Relaxed structures from a DFT study of interstitial C at the coincidence interface of B20 CoSi(001) with two sheets of graphene

They can include metastable forms and reference structures, such as a clean host or a free molecule. Learned potentials proposed many of the starting structures, and made any amorphous part.

A slab (C61Co48Si48, net moment 0.6 μB), relaxed in r2SCAN+rVV10 with the first 46 atoms held:
157
Lattice="8.7486 0 0 0 8.7486 0 0 0 31.25" pbc="T T F"
C 6.32 0.431 9.846
C 1.259 0.617 9.844
C 3.593 1.201 9.812
C 2.238 1.596 9.82
C 5.925 1.786 9.84
C 4.571 2.179 9.831
C 1.842 2.95 9.824
C 0.489 3.348 9.842
C 4.177 3.535 9.842
C 2.821 3.928 9.833
C 6.508 4.119 9.832
C 5.155 4.514 9.836
C 0.094 4.702 9.836
C 7.488 5.097 9.831
C 2.426 5.284 9.84
C 1.072 5.679 9.85
C 4.761 5.868 9.831
C 3.407 6.262 9.844
C 7.092 6.451 9.848
C 5.738 6.847 9.833
C 3.01 7.617 9.849
C 5.343 8.201 9.832
C 3.99 8.596 9.825
C 7.677 0.037 9.863
C 8.655 1.013 9.854
C 8.259 2.369 9.861
C 6.903 2.764 9.853
C 0.678 7.034 9.872
C 8.072 7.43 9.881
C 1.655 8.012 9.856
Si 2.715 0.742 13.039
Si 7.088 0.723 13.034
Co 3.533 2.921 13.045
Co 7.903 2.899 13.03
Si 2.714 5.113 13.038
Si 7.092 5.099 13.033
Co 3.523 7.294 13.036
Co 7.903 7.28 13.028
Si 1.336 2.848 13.624
Si 5.713 2.848 13.624
Si 1.334 7.224 13.619
Si 5.711 7.226 13.61
Co 0.5 0.695 13.847
Co 4.873 0.696 13.848
Co 0.499 5.068 13.842
Co 4.876 5.074 13.842
C 2.541 0.175 6.462
C 1.187 0.57 6.465
C 4.874 0.758 6.46
C 3.52 1.153 6.46
C 7.207 1.341 6.465
C 5.853 1.736 6.462
C 0.792 1.924 6.464
C 8.186 2.319 6.465
C 3.124 2.507 6.459
C 1.77 2.903 6.461
C 5.457 3.091 6.461
C 4.103 3.486 6.46
C 7.79 3.674 6.464
C 6.436 4.069 6.463
C 1.375 4.257 6.462
C 0.02 4.652 6.464
C 3.708 4.84 6.461
C 2.353 5.236 6.462
C 6.041 5.424 6.463
C 4.686 5.819 6.462
C 8.374 6.007 6.465
C 7.019 6.402 6.465
C 1.958 6.59 6.465
C 0.603 6.985 6.467
C 4.291 7.173 6.462
C 2.936 7.569 6.463
C 6.624 7.757 6.465
C 5.269 8.152 6.462
C 0.208 8.34 6.467
C 7.602 8.735 6.467
Co 7.006 4.149 15.148
Co 7.005 8.523 15.149
Si 3.519 2.004 15.161
Si 7.893 1.999 15.158
Co 2.631 4.155 15.151
Si 3.52 6.379 15.157
Si 7.894 6.374 15.153
Co 2.63 8.527 15.15
Co 1.384 1.938 16.027
Co 5.759 1.938 16.026
Si 0.498 4.177 15.965
Si 4.872 4.178 15.964
Co 1.385 6.311 16.026
Co 5.76 6.311 16.024
Si 0.499 8.551 15.965
Si 4.872 8.551 15.965
Co 3.566 2.86 17.312
Co 7.941 2.859 17.31
Co 3.566 7.232 17.311
Co 7.941 7.232 17.307
Si 2.697 0.629 17.365
Si 7.071 0.629 17.363
Si 2.698 5.003 17.367
Si 7.071 5.002 17.365
Co 0.459 0.678 18.219
Co 4.833 0.678 18.221
Si 1.332 2.815 18.174
Si 5.704 2.816 18.173
Co 0.461 5.05 18.221
Co 4.837 5.051 18.224
Si 1.33 7.186 18.171
Si 5.705 7.188 18.169
Co 2.648 4.133 19.505
Co 7.017 4.135 19.503
Si 7.894 6.369 19.546
Co 2.646 8.502 19.497
Co 7.021 8.509 19.496
Si 3.517 1.997 19.553
Si 7.891 1.998 19.55
Si 3.517 6.362 19.553
Si 4.883 8.554 20.349
Co 1.374 1.947 20.422
Co 5.75 1.955 20.417
Si 0.514 4.178 20.359
Si 4.88 4.186 20.373
Co 1.379 6.313 20.421
Co 5.755 6.324 20.414
Si 0.507 8.554 20.352
Si 2.678 0.608 21.729
Si 7.068 0.649 21.744
Co 3.567 2.866 21.708
Co 7.949 2.882 21.694
Co 3.581 7.234 21.691
Co 7.952 7.254 21.687
Si 2.699 5 21.791
Si 7.073 5.021 21.751
Co 0.435 0.66 22.585
Co 4.824 0.663 22.56
Si 1.319 2.808 22.585
Si 5.692 2.832 22.579
Co 0.469 5.016 22.589
Co 4.826 5.052 22.617
Si 1.316 7.172 22.56
Si 5.708 7.203 22.551
Co 7.066 4.137 23.846
Co 2.654 8.449 23.848
Co 7.05 8.517 23.85
Si 3.444 1.782 24.008
Co 2.709 4.021 23.959
Si 7.875 1.983 24.114
Si 7.964 6.374 24.102
Si 3.588 6.358 24.165
Co 1.293 1.901 24.715
Co 5.663 1.923 24.721
Co 1.386 6.265 24.683
Co 5.804 6.407 24.695
Si 0.524 8.461 24.746
Si 4.895 8.486 24.734
Si 0.494 4.12 24.764
Si 5.129 4.371 24.931
C 3.994 3.034 25.197

A slab (C61Co48Si48, net moment 1.4 μB), relaxed in r2SCAN+rVV10 with the first 46 atoms held:
157
Lattice="8.7486 0 0 0 8.7486 0 0 0 31.25" pbc="T T F"
C 6.32 0.431 9.846
C 1.259 0.617 9.844
C 3.593 1.201 9.812
C 2.238 1.596 9.82
C 5.925 1.786 9.84
C 4.571 2.179 9.831
C 1.842 2.95 9.824
C 0.489 3.348 9.842
C 4.177 3.535 9.842
C 2.821 3.928 9.833
C 6.508 4.119 9.832
C 5.155 4.514 9.836
C 0.094 4.702 9.836
C 7.488 5.097 9.831
C 2.426 5.284 9.84
C 1.072 5.679 9.85
C 4.761 5.868 9.831
C 3.407 6.262 9.844
C 7.092 6.451 9.848
C 5.738 6.847 9.833
C 3.01 7.617 9.849
C 5.343 8.201 9.832
C 3.99 8.596 9.825
C 7.677 0.037 9.863
C 8.655 1.013 9.854
C 8.259 2.369 9.861
C 6.903 2.764 9.853
C 0.678 7.034 9.872
C 8.072 7.43 9.881
C 1.655 8.012 9.856
Si 2.715 0.742 13.039
Si 7.088 0.723 13.034
Co 3.533 2.921 13.045
Co 7.903 2.899 13.03
Si 2.714 5.113 13.038
Si 7.092 5.099 13.033
Co 3.523 7.294 13.036
Co 7.903 7.28 13.028
Si 1.336 2.848 13.624
Si 5.713 2.848 13.624
Si 1.334 7.224 13.619
Si 5.711 7.226 13.61
Co 0.5 0.695 13.847
Co 4.873 0.696 13.848
Co 0.499 5.068 13.842
Co 4.876 5.074 13.842
C 2.584 0.17 6.483
C 1.229 0.565 6.486
C 4.917 0.753 6.481
C 3.562 1.149 6.479
C 7.25 1.337 6.486
C 5.895 1.732 6.483
C 0.834 1.92 6.484
C 8.228 2.315 6.486
C 3.167 2.503 6.479
C 1.813 2.898 6.481
C 5.5 3.086 6.482
C 4.146 3.482 6.48
C 7.833 3.67 6.485
C 6.479 4.065 6.484
C 1.417 4.253 6.483
C 0.063 4.648 6.485
C 3.75 4.836 6.481
C 2.396 5.231 6.483
C 6.083 5.419 6.484
C 4.729 5.814 6.483
C 8.416 6.003 6.487
C 7.062 6.398 6.486
C 2.001 6.586 6.486
C 0.646 6.981 6.488
C 4.334 7.169 6.483
C 2.979 7.564 6.484
C 6.667 7.752 6.486
C 5.312 8.148 6.483
C 0.251 8.336 6.489
C 7.645 8.731 6.488
Co 7.007 4.149 15.148
Co 7.005 8.522 15.149
Si 3.519 2.003 15.16
Si 7.894 1.999 15.158
Co 2.63 4.155 15.151
Si 3.519 6.378 15.156
Si 7.894 6.374 15.154
Co 2.63 8.528 15.15
Co 1.384 1.938 16.028
Co 5.76 1.937 16.027
Si 0.498 4.178 15.966
Si 4.873 4.178 15.963
Co 1.384 6.311 16.026
Co 5.76 6.31 16.025
Si 0.498 8.551 15.966
Si 4.872 8.551 15.964
Co 3.567 2.861 17.31
Co 7.941 2.86 17.311
Co 3.565 7.232 17.309
Co 7.94 7.231 17.308
Si 2.697 0.629 17.364
Si 7.072 0.629 17.365
Si 2.696 5.003 17.365
Si 7.073 5.002 17.366
Co 0.461 0.678 18.223
Co 4.834 0.679 18.218
Si 1.331 2.814 18.175
Si 5.707 2.816 18.173
Co 0.461 5.051 18.227
Co 4.835 5.051 18.219
Si 1.33 7.187 18.172
Si 5.704 7.19 18.171
Si 3.517 1.995 19.549
Co 2.644 4.133 19.503
Co 7.026 4.135 19.505
Si 3.514 6.365 19.547
Si 7.889 6.369 19.549
Co 2.641 8.506 19.496
Co 7.023 8.508 19.498
Si 7.898 1.999 19.555
Co 1.38 1.952 20.427
Co 5.753 1.952 20.416
Si 0.515 4.179 20.378
Si 4.887 4.186 20.357
Co 1.371 6.309 20.424
Co 5.748 6.326 20.413
Si 0.508 8.555 20.358
Si 4.883 8.559 20.351
Si 7.074 0.649 21.74
Co 3.593 2.873 21.685
Co 7.964 2.882 21.708
Co 3.572 7.243 21.68
Co 7.944 7.236 21.698
Si 2.695 0.638 21.759
Si 2.689 4.997 21.763
Si 7.071 5.017 21.752
Co 0.452 0.652 22.546
Si 1.339 7.194 22.543
Co 4.83 0.665 22.577
Si 1.321 2.797 22.617
Si 5.704 2.812 22.576
Co 4.822 5.045 22.579
Si 5.678 7.203 22.556
Co 0.474 5.022 22.653
Co 7.033 8.533 23.847
Co 2.742 4.079 23.856
Co 7.022 4.17 23.866
Co 2.692 8.46 23.854
Si 7.862 6.516 24
Si 7.985 1.984 24.126
Si 3.54 6.329 24.118
Si 3.597 1.922 24.161
Co 1.419 1.817 24.669
Co 5.777 1.92 24.703
C 8.591 4.998 24.68
Co 1.348 6.288 24.669
Co 5.7 6.303 24.684
Si 0.534 8.505 24.723
Si 4.906 4.109 24.753
Si 4.913 8.517 24.764
Si 1.052 3.828 25.287

A slab (C61Co48Si48, net moment 1.5 μB), relaxed in r2SCAN+rVV10 with the first 46 atoms held:
157
Lattice="8.7486 0 0 0 8.7486 0 0 0 31.25" pbc="T T F"
C 6.32 0.431 9.846
C 1.259 0.617 9.844
C 3.593 1.201 9.812
C 2.238 1.596 9.82
C 5.925 1.786 9.84
C 4.571 2.179 9.831
C 1.842 2.95 9.824
C 0.489 3.348 9.842
C 4.177 3.535 9.842
C 2.821 3.928 9.833
C 6.508 4.119 9.832
C 5.155 4.514 9.836
C 0.094 4.702 9.836
C 7.488 5.097 9.831
C 2.426 5.284 9.84
C 1.072 5.679 9.85
C 4.761 5.868 9.831
C 3.407 6.262 9.844
C 7.092 6.451 9.848
C 5.738 6.847 9.833
C 3.01 7.617 9.849
C 5.343 8.201 9.832
C 3.99 8.596 9.825
C 7.677 0.037 9.863
C 8.655 1.013 9.854
C 8.259 2.369 9.861
C 6.903 2.764 9.853
C 0.678 7.034 9.872
C 8.072 7.43 9.881
C 1.655 8.012 9.856
Si 2.715 0.742 13.039
Si 7.088 0.723 13.034
Co 3.533 2.921 13.045
Co 7.903 2.899 13.03
Si 2.714 5.113 13.038
Si 7.092 5.099 13.033
Co 3.523 7.294 13.036
Co 7.903 7.28 13.028
Si 1.336 2.848 13.624
Si 5.713 2.848 13.624
Si 1.334 7.224 13.619
Si 5.711 7.226 13.61
Co 0.5 0.695 13.847
Co 4.873 0.696 13.848
Co 0.499 5.068 13.842
Co 4.876 5.074 13.842
C 2.552 0.177 6.482
C 1.198 0.573 6.485
C 4.885 0.761 6.48
C 3.531 1.156 6.479
C 7.218 1.344 6.486
C 5.864 1.739 6.482
C 0.803 1.927 6.484
C 8.197 2.322 6.486
C 3.136 2.51 6.479
C 1.781 2.906 6.481
C 5.468 3.094 6.481
C 4.114 3.489 6.48
C 7.801 3.677 6.485
C 6.447 4.072 6.483
C 1.386 4.26 6.482
C 0.031 4.655 6.484
C 3.719 4.843 6.481
C 2.364 5.239 6.483
C 6.052 5.427 6.483
C 4.697 5.822 6.482
C 8.385 6.01 6.487
C 7.03 6.405 6.486
C 1.969 6.593 6.485
C 0.615 6.988 6.488
C 4.302 7.176 6.482
C 2.947 7.571 6.484
C 6.635 7.76 6.486
C 5.28 8.155 6.482
C 0.219 8.343 6.488
C 7.613 8.738 6.488
Co 7.006 4.149 15.148
Co 7.006 8.523 15.149
Si 3.519 2.003 15.16
Si 7.894 1.999 15.158
Co 2.631 4.155 15.151
Si 3.52 6.379 15.156
Si 7.894 6.375 15.154
Co 2.63 8.527 15.151
Co 1.384 1.938 16.028
Co 5.76 1.937 16.027
Si 0.498 4.177 15.965
Si 4.872 4.178 15.963
Co 1.384 6.311 16.026
Co 5.76 6.311 16.024
Si 0.498 8.55 15.965
Si 4.873 8.55 15.964
Co 3.566 2.86 17.311
Co 7.939 2.859 17.31
Co 3.566 7.233 17.31
Co 7.94 7.232 17.309
Si 2.697 0.629 17.365
Si 7.071 0.628 17.365
Si 2.697 5.004 17.366
Si 7.071 5.003 17.365
Co 0.46 0.676 18.221
Co 4.835 0.677 18.221
Si 1.33 2.816 18.173
Si 5.706 2.815 18.172
Co 0.46 5.05 18.221
Co 4.836 5.052 18.22
Si 1.331 7.187 18.171
Si 5.706 7.189 18.172
Si 3.517 1.996 19.548
Co 2.647 4.136 19.503
Co 7.019 4.134 19.503
Co 2.65 8.506 19.499
Co 7.022 8.505 19.5
Si 7.893 1.996 19.551
Si 3.519 6.369 19.551
Si 7.891 6.364 19.552
Co 1.375 1.947 20.41
Co 5.753 1.951 20.418
Si 0.508 4.18 20.36
Si 4.884 4.186 20.359
Co 1.374 6.32 20.417
Co 5.752 6.317 20.42
Si 0.509 8.549 20.352
Si 4.886 8.554 20.357
Si 2.696 0.632 21.742
Co 3.581 2.875 21.691
Co 7.944 2.876 21.7
Co 3.582 7.244 21.698
Co 7.951 7.237 21.699
Si 7.067 0.634 21.751
Si 2.693 5.016 21.752
Si 7.056 5.002 21.78
Co 0.455 0.645 22.567
Co 4.833 0.673 22.572
Si 1.319 2.796 22.558
Si 5.703 2.826 22.562
Co 0.441 5.021 22.599
Co 4.829 5.034 22.611
Si 1.328 7.181 22.566
Si 5.71 7.189 22.56
Co 2.636 4.108 23.851
Co 2.681 8.499 23.856
Co 7.061 8.485 23.86
Co 7.054 4.068 23.994
Si 7.969 1.909 24.095
Si 3.549 1.96 24.053
Si 3.544 6.397 24.081
Si 7.943 6.357 24.106
Co 1.372 1.897 24.702
Co 5.779 1.969 24.712
Co 1.363 6.277 24.691
Co 5.748 6.315 24.699
Si 4.912 8.52 24.731
Si 0.539 4.096 24.767
Si 4.641 4.243 24.791
Si 0.55 8.482 24.755
C 6.142 3.498 25.547

A slab (C61Co48Si48, net moment 1.9 μB), relaxed in r2SCAN+rVV10 with the first 46 atoms held:
157
Lattice="8.7486 0 0 0 8.7486 0 0 0 31.25" pbc="T T F"
C 6.32 0.431 9.846
C 1.259 0.617 9.844
C 3.593 1.201 9.812
C 2.238 1.596 9.82
C 5.925 1.786 9.84
C 4.571 2.179 9.831
C 1.842 2.95 9.824
C 0.489 3.348 9.842
C 4.177 3.535 9.842
C 2.821 3.928 9.833
C 6.508 4.119 9.832
C 5.155 4.514 9.836
C 0.094 4.702 9.836
C 7.488 5.097 9.831
C 2.426 5.284 9.84
C 1.072 5.679 9.85
C 4.761 5.868 9.831
C 3.407 6.262 9.844
C 7.092 6.451 9.848
C 5.738 6.847 9.833
C 3.01 7.617 9.849
C 5.343 8.201 9.832
C 3.99 8.596 9.825
C 7.677 0.037 9.863
C 8.655 1.013 9.854
C 8.259 2.369 9.861
C 6.903 2.764 9.853
C 0.678 7.034 9.872
C 8.072 7.43 9.881
C 1.655 8.012 9.856
Si 2.715 0.742 13.039
Si 7.088 0.723 13.034
Co 3.533 2.921 13.045
Co 7.903 2.899 13.03
Si 2.714 5.113 13.038
Si 7.092 5.099 13.033
Co 3.523 7.294 13.036
Co 7.903 7.28 13.028
Si 1.336 2.848 13.624
Si 5.713 2.848 13.624
Si 1.334 7.224 13.619
Si 5.711 7.226 13.61
Co 0.5 0.695 13.847
Co 4.873 0.696 13.848
Co 0.499 5.068 13.842
Co 4.876 5.074 13.842
C 4.367 7.298 5.52
C 3.441 6.375 6.335
C 5.647 6.931 6.349
C 3.998 8.58 6.345
C 2.607 0.301 6.371
C 6.321 0.505 6.398
C 4.972 0.885 6.377
C 8.647 1.086 6.425
C 7.298 1.482 6.427
C 2.235 1.65 6.393
C 0.881 2.059 6.419
C 4.569 2.221 6.39
C 3.214 2.638 6.389
C 6.902 2.832 6.426
C 5.548 3.207 6.407
C 0.487 3.421 6.419
C 7.874 3.814 6.423
C 2.826 3.996 6.382
C 1.461 4.394 6.395
C 5.151 4.558 6.383
C 3.808 4.958 6.362
C 7.465 5.169 6.399
C 6.116 5.541 6.377
C 1.062 5.759 6.384
C 8.453 6.147 6.394
C 2.025 6.741 6.361
C 8.036 7.502 6.395
C 6.7 7.906 6.381
C 1.625 8.085 6.381
C 0.273 8.481 6.407
C 4.362 7.297 7.09
Co 7.006 4.149 15.148
Co 7.005 8.523 15.148
Si 3.519 2.003 15.16
Si 7.894 1.999 15.157
Co 2.631 4.155 15.151
Si 3.52 6.379 15.156
Si 7.894 6.375 15.154
Co 2.63 8.528 15.15
Co 1.384 1.938 16.028
Co 5.76 1.937 16.027
Si 0.498 4.178 15.965
Si 4.872 4.178 15.963
Co 1.385 6.312 16.026
Co 5.76 6.311 16.025
Si 0.498 8.551 15.965
Si 4.873 8.551 15.965
Co 3.567 2.86 17.31
Co 7.941 2.859 17.309
Co 3.567 7.233 17.31
Co 7.941 7.232 17.308
Si 2.698 0.629 17.365
Si 7.072 0.628 17.365
Si 2.698 5.004 17.365
Si 7.072 5.003 17.364
Co 0.46 0.677 18.222
Co 4.835 0.677 18.222
Si 1.331 2.814 18.173
Si 5.705 2.814 18.173
Co 0.46 5.052 18.222
Co 4.835 5.052 18.221
Si 1.331 7.189 18.172
Si 5.706 7.188 18.172
Co 2.644 4.133 19.5
Co 7.019 4.133 19.5
Co 2.644 8.508 19.5
Co 7.019 8.507 19.5
Si 3.518 1.995 19.551
Si 7.892 1.995 19.551
Si 3.518 6.369 19.551
Si 7.892 6.369 19.551
Co 1.377 1.948 20.417
Co 5.751 1.948 20.417
Si 0.51 4.183 20.361
Si 4.884 4.183 20.36
Co 1.377 6.322 20.417
Co 5.751 6.322 20.417
Si 0.51 8.557 20.361
Si 4.884 8.557 20.36
Co 3.577 2.873 21.692
Co 7.951 2.873 21.692
Co 3.577 7.247 21.692
Co 7.951 7.247 21.692
Si 2.688 0.635 21.76
Si 7.062 0.635 21.76
Si 2.688 5.009 21.76
Si 7.062 5.009 21.76
Co 0.445 0.658 22.583
Co 4.82 0.658 22.583
Si 1.325 2.809 22.574
Si 5.699 2.809 22.574
Co 0.445 5.033 22.583
Co 4.82 5.033 22.583
Si 1.325 7.183 22.574
Si 5.699 7.183 22.574
Co 2.682 4.104 23.859
Co 7.056 4.104 23.859
Co 2.682 8.479 23.859
Co 7.056 8.478 23.859
Si 3.552 1.961 24.118
Si 7.927 1.961 24.118
Si 3.552 6.336 24.118
Si 7.927 6.336 24.118
Co 1.363 1.9 24.697
Co 5.737 1.9 24.697
Si 0.543 4.104 24.747
Si 4.917 4.104 24.747
Co 1.363 6.274 24.697
Co 5.737 6.274 24.697
Si 0.543 8.479 24.747
Si 4.917 8.479 24.747

A slab (C60Co48Si48), relaxed in r2SCAN+rVV10 with the first 46 atoms held:
156
Lattice="8.7486 0 0 0 8.7486 0 0 0 31.25" pbc="T T F"
C 6.32 0.431 9.846
C 1.259 0.617 9.844
C 3.593 1.201 9.812
C 2.238 1.596 9.82
C 5.925 1.786 9.84
C 4.571 2.179 9.831
C 1.842 2.95 9.824
C 0.489 3.348 9.842
C 4.177 3.535 9.842
C 2.821 3.928 9.833
C 6.508 4.119 9.832
C 5.155 4.514 9.836
C 0.094 4.702 9.836
C 7.488 5.097 9.831
C 2.426 5.284 9.84
C 1.072 5.679 9.85
C 4.761 5.868 9.831
C 3.407 6.262 9.844
C 7.092 6.451 9.848
C 5.738 6.847 9.833
C 3.01 7.617 9.849
C 5.343 8.201 9.832
C 3.99 8.596 9.825
C 7.677 0.037 9.863
C 8.655 1.013 9.854
C 8.259 2.369 9.861
C 6.903 2.764 9.853
C 0.678 7.034 9.872
C 8.072 7.43 9.881
C 1.655 8.012 9.856
Si 2.715 0.742 13.039
Si 7.088 0.723 13.034
Co 3.533 2.921 13.045
Co 7.903 2.899 13.03
Si 2.714 5.113 13.038
Si 7.092 5.099 13.033
Co 3.523 7.294 13.036
Co 7.903 7.28 13.028
Si 1.336 2.848 13.624
Si 5.713 2.848 13.624
Si 1.334 7.224 13.619
Si 5.711 7.226 13.61
Co 0.5 0.695 13.847
Co 4.873 0.696 13.848
Co 0.499 5.068 13.842
Co 4.876 5.074 13.842
C 2.68 0.318 6.481
C 6.368 0.506 6.483
C 5.013 0.901 6.48
C 8.701 1.089 6.484
C 7.346 1.485 6.484
C 2.285 1.673 6.48
C 0.931 2.068 6.481
C 4.618 2.256 6.479
C 3.264 2.651 6.479
C 6.951 2.839 6.481
C 5.597 3.234 6.48
C 0.535 3.422 6.481
C 7.93 3.817 6.482
C 2.868 4.006 6.48
C 1.514 4.401 6.482
C 5.201 4.589 6.479
C 3.847 4.984 6.48
C 7.534 5.172 6.483
C 6.18 5.567 6.481
C 1.119 5.755 6.484
C 8.513 6.151 6.486
C 3.452 6.338 6.482
C 2.097 6.734 6.484
C 5.785 6.922 6.483
C 4.43 7.317 6.482
C 8.118 7.505 6.487
C 6.763 7.9 6.485
C 1.702 8.088 6.484
C 0.347 8.483 6.486
C 4.035 8.672 6.481
Co 7.006 4.149 15.148
Co 7.005 8.522 15.149
Si 3.519 2.003 15.161
Si 7.894 1.999 15.158
Co 2.631 4.155 15.151
Si 3.52 6.379 15.157
Si 7.894 6.375 15.154
Co 2.63 8.528 15.15
Co 1.384 1.938 16.028
Co 5.76 1.937 16.027
Si 0.498 4.178 15.965
Si 4.872 4.178 15.964
Co 1.384 6.312 16.026
Co 5.76 6.311 16.025
Si 0.498 8.551 15.966
Si 4.873 8.551 15.965
Co 3.567 2.86 17.311
Co 7.941 2.859 17.309
Co 3.566 7.233 17.31
Co 7.94 7.232 17.308
Si 2.697 0.629 17.366
Si 7.072 0.628 17.365
Si 2.697 5.004 17.366
Si 7.072 5.003 17.365
Co 0.46 0.678 18.222
Co 4.835 0.677 18.222
Si 1.33 2.814 18.174
Si 5.705 2.814 18.173
Co 0.46 5.052 18.222
Co 4.835 5.052 18.222
Si 1.33 7.189 18.173
Si 5.705 7.188 18.172
Co 2.644 4.134 19.501
Co 7.019 4.133 19.501
Co 2.644 8.508 19.501
Co 7.019 8.507 19.501
Si 3.517 1.995 19.552
Si 7.892 1.995 19.552
Si 3.518 6.369 19.552
Si 7.892 6.369 19.551
Co 1.377 1.948 20.418
Co 5.751 1.948 20.418
Si 0.51 4.183 20.361
Si 4.884 4.183 20.361
Co 1.377 6.323 20.418
Co 5.751 6.323 20.418
Si 0.51 8.557 20.361
Si 4.884 8.557 20.361
Co 3.577 2.873 21.692
Co 7.951 2.873 21.692
Co 3.577 7.247 21.692
Co 7.951 7.247 21.692
Si 2.688 0.635 21.76
Si 7.062 0.635 21.76
Si 2.688 5.009 21.76
Si 7.062 5.009 21.76
Co 0.445 0.659 22.584
Co 4.819 0.659 22.584
Si 1.325 2.809 22.574
Si 5.699 2.809 22.574
Co 0.445 5.033 22.584
Co 4.819 5.033 22.584
Si 1.325 7.184 22.574
Si 5.699 7.183 22.574
Co 2.682 4.104 23.86
Co 7.056 4.104 23.86
Co 2.682 8.479 23.859
Co 7.056 8.479 23.86
Si 3.552 1.962 24.119
Si 7.926 1.962 24.119
Si 3.552 6.336 24.119
Si 7.926 6.336 24.119
Co 1.363 1.9 24.698
Co 5.737 1.9 24.698
Si 0.542 4.105 24.747
Si 4.917 4.105 24.747
Co 1.363 6.275 24.698
Co 5.737 6.275 24.698
Si 0.542 8.479 24.747
Si 4.917 8.479 24.747

A slab (C61Co48Si48, net moment 0.7 μB), relaxed in r2SCAN+rVV10 with the first 46 atoms held:
157
Lattice="8.7486 0 0 0 8.7486 0 0 0 31.25" pbc="T T F"
C 6.32 0.431 9.846
C 1.259 0.617 9.844
C 3.593 1.201 9.812
C 2.238 1.596 9.82
C 5.925 1.786 9.84
C 4.571 2.179 9.831
C 1.842 2.95 9.824
C 0.489 3.348 9.842
C 4.177 3.535 9.842
C 2.821 3.928 9.833
C 6.508 4.119 9.832
C 5.155 4.514 9.836
C 0.094 4.702 9.836
C 7.488 5.097 9.831
C 2.426 5.284 9.84
C 1.072 5.679 9.85
C 4.761 5.868 9.831
C 3.407 6.262 9.844
C 7.092 6.451 9.848
C 5.738 6.847 9.833
C 3.01 7.617 9.849
C 5.343 8.201 9.832
C 3.99 8.596 9.825
C 7.677 0.037 9.863
C 8.655 1.013 9.854
C 8.259 2.369 9.861
C 6.903 2.764 9.853
C 0.678 7.034 9.872
C 8.072 7.43 9.881
C 1.655 8.012 9.856
Si 2.715 0.742 13.039
Si 7.088 0.723 13.034
Co 3.533 2.921 13.045
Co 7.903 2.899 13.03
Si 2.714 5.113 13.038
Si 7.092 5.099 13.033
Co 3.523 7.294 13.036
Co 7.903 7.28 13.028
Si 1.336 2.848 13.624
Si 5.713 2.848 13.624
Si 1.334 7.224 13.619
Si 5.711 7.226 13.61
Co 0.5 0.695 13.847
Co 4.873 0.696 13.848
Co 0.499 5.068 13.842
Co 4.876 5.074 13.842
C 5.355 1.249 4.715
C 4.824 0.722 6.063
C 5.882 1.78 6.062
C 3.484 1.161 6.369
C 7.221 1.341 6.375
C 3.106 2.51 6.402
C 5.443 3.119 6.369
C 4.094 3.498 6.402
C 6.611 7.754 6.409
C 5.262 8.132 6.372
C 7.599 8.742 6.412
C 2.527 0.185 6.515
C 8.177 2.317 6.516
C 1.762 2.905 6.517
C 7.78 3.679 6.524
C 6.419 4.076 6.513
C 1.366 4.261 6.544
C 3.699 4.842 6.517
C 2.342 5.237 6.545
C 8.363 6.013 6.549
C 7.006 6.409 6.522
C 4.286 7.175 6.514
C 2.924 7.572 6.525
C 0.194 8.346 6.526
C 1.173 0.577 6.557
C 0.783 1.926 6.555
C 0.006 4.653 6.557
C 6.027 5.431 6.553
C 4.678 5.82 6.552
C 1.95 6.598 6.559
C 0.59 6.99 6.551
Co 7.006 4.149 15.148
Co 7.005 8.523 15.148
Si 3.52 2.004 15.16
Si 7.894 1.999 15.157
Co 2.631 4.155 15.151
Si 3.52 6.379 15.156
Si 7.894 6.375 15.153
Co 2.63 8.528 15.15
Co 1.385 1.938 16.028
Co 5.76 1.937 16.027
Si 0.498 4.178 15.965
Si 4.873 4.178 15.963
Co 1.385 6.312 16.026
Co 5.76 6.311 16.025
Si 0.499 8.551 15.965
Si 4.873 8.551 15.964
Co 3.567 2.86 17.31
Co 7.941 2.859 17.309
Co 3.567 7.233 17.309
Co 7.941 7.232 17.308
Si 2.698 0.629 17.365
Si 7.072 0.628 17.364
Si 2.698 5.004 17.365
Si 7.072 5.003 17.364
Co 0.46 0.678 18.221
Co 4.835 0.678 18.221
Si 1.331 2.815 18.173
Si 5.706 2.814 18.172
Co 0.461 5.052 18.221
Co 4.835 5.052 18.221
Si 1.331 7.189 18.172
Si 5.706 7.189 18.172
Co 2.644 4.134 19.5
Co 7.019 4.133 19.5
Co 2.644 8.508 19.5
Co 7.019 8.507 19.5
Si 3.518 1.995 19.551
Si 7.892 1.995 19.551
Si 3.518 6.369 19.551
Si 7.892 6.369 19.55
Co 1.377 1.948 20.417
Co 5.752 1.948 20.417
Si 0.51 4.183 20.36
Si 4.885 4.183 20.36
Co 1.377 6.322 20.417
Co 5.752 6.322 20.417
Si 0.51 8.557 20.36
Si 4.885 8.557 20.36
Co 3.577 2.873 21.692
Co 7.952 2.873 21.692
Co 3.577 7.247 21.692
Co 7.952 7.247 21.692
Si 2.688 0.635 21.759
Si 7.063 0.635 21.759
Si 2.688 5.009 21.759
Si 7.063 5.009 21.759
Co 0.446 0.658 22.583
Co 4.82 0.658 22.583
Si 1.325 2.809 22.573
Si 5.699 2.809 22.573
Co 0.446 5.033 22.583
Co 4.82 5.033 22.583
Si 1.325 7.183 22.573
Si 5.699 7.183 22.573
Co 2.682 4.104 23.858
Co 7.056 4.104 23.858
Co 2.682 8.479 23.858
Co 7.056 8.479 23.858
Si 3.553 1.961 24.118
Si 7.927 1.961 24.118
Si 3.553 6.336 24.118
Si 7.927 6.336 24.118
Co 1.363 1.9 24.697
Co 5.738 1.9 24.697
Si 0.543 4.104 24.747
Si 4.917 4.104 24.747
Co 1.363 6.274 24.697
Co 5.738 6.274 24.697
Si 0.543 8.479 24.747
Si 4.917 8.479 24.747
